Relaxed point defects in Hf2InN (P63/mmc)

Each is one defect in a periodic cell, named by the atoms that it adds and removes. Nearby atoms may have rearranged, and its site needn't be the most stable one. Unless it was free, the lattice is the bulk crystal's, which may come from another functional.

One N vacancy (Hf36In18N17), relaxed in r2SCAN:
71
Lattice="-9.6967 0 0 4.8483 -8.3976 0 0 0 14.7992" pbc="T T T"
N -3.21 -5.561 0
N 3.21 -5.561 0
N -4.848 -2.799 0.028
N -1.638 -2.837 0
N 1.638 -2.837 0
N -6.421 0 0
N -3.276 0 0
Hf -3.21 -7.452 1.231
Hf 3.21 -7.452 1.231
Hf -4.848 -4.69 1.233
Hf -6.486 -1.854 1.233
Hf -3.211 -1.854 1.233
Hf 0 -1.892 1.231
Hf 0 -7.458 1.252
Hf -1.61 -4.669 1.252
Hf 1.61 -4.669 1.252
In -4.848 -6.536 3.702
In -1.627 -6.538 3.698
In 1.627 -6.538 3.698
In -6.459 -3.729 3.697
In -3.238 -3.729 3.697
In 0 -3.72 3.698
In -8.085 -0.931 3.702
In -4.848 -0.94 3.697
In -1.612 -0.931 3.702
Hf -3.233 -7.465 6.147
Hf 0 -7.467 6.147
Hf 3.233 -7.465 6.147
Hf -1.618 -4.664 6.147
Hf 1.618 -4.664 6.147
Hf 0 -1.865 6.147
Hf -4.848 -4.663 6.158
Hf -6.463 -1.867 6.158
Hf -3.234 -1.867 6.158
N -3.232 -5.598 7.4
N 0 -5.598 7.392
N 3.232 -5.598 7.4
N -4.848 -2.799 7.407
N -1.616 -2.799 7.4
N 1.616 -2.799 7.4
N -6.464 0 7.4
N -3.232 0 7.4
N 0 0 7.4
Hf -1.614 -6.53 8.641
Hf 1.614 -6.53 8.641
Hf 0 -3.734 8.641
Hf -4.848 -6.533 8.652
Hf -6.466 -3.733 8.652
Hf -3.23 -3.733 8.652
Hf -8.082 -0.932 8.652
Hf -4.848 -0.931 8.652
Hf -1.615 -0.932 8.652
In -3.236 -7.467 11.097
In 0 -7.458 11.102
In 3.236 -7.467 11.097
In -4.848 -4.678 11.101
In -1.611 -4.669 11.102
In 1.611 -4.669 11.102
In -6.475 -1.86 11.101
In -3.222 -1.86 11.101
In 0 -1.861 11.097
Hf -6.458 -3.729 13.547
Hf -3.238 -3.729 13.547
Hf -4.848 -0.94 13.547
Hf -4.848 -6.506 13.569
Hf -1.637 -6.544 13.566
Hf 1.637 -6.544 13.566
Hf 0 -3.708 13.566
Hf -8.058 -0.946 13.569
Hf -1.638 -0.946 13.569
N 0 -5.598 14.771
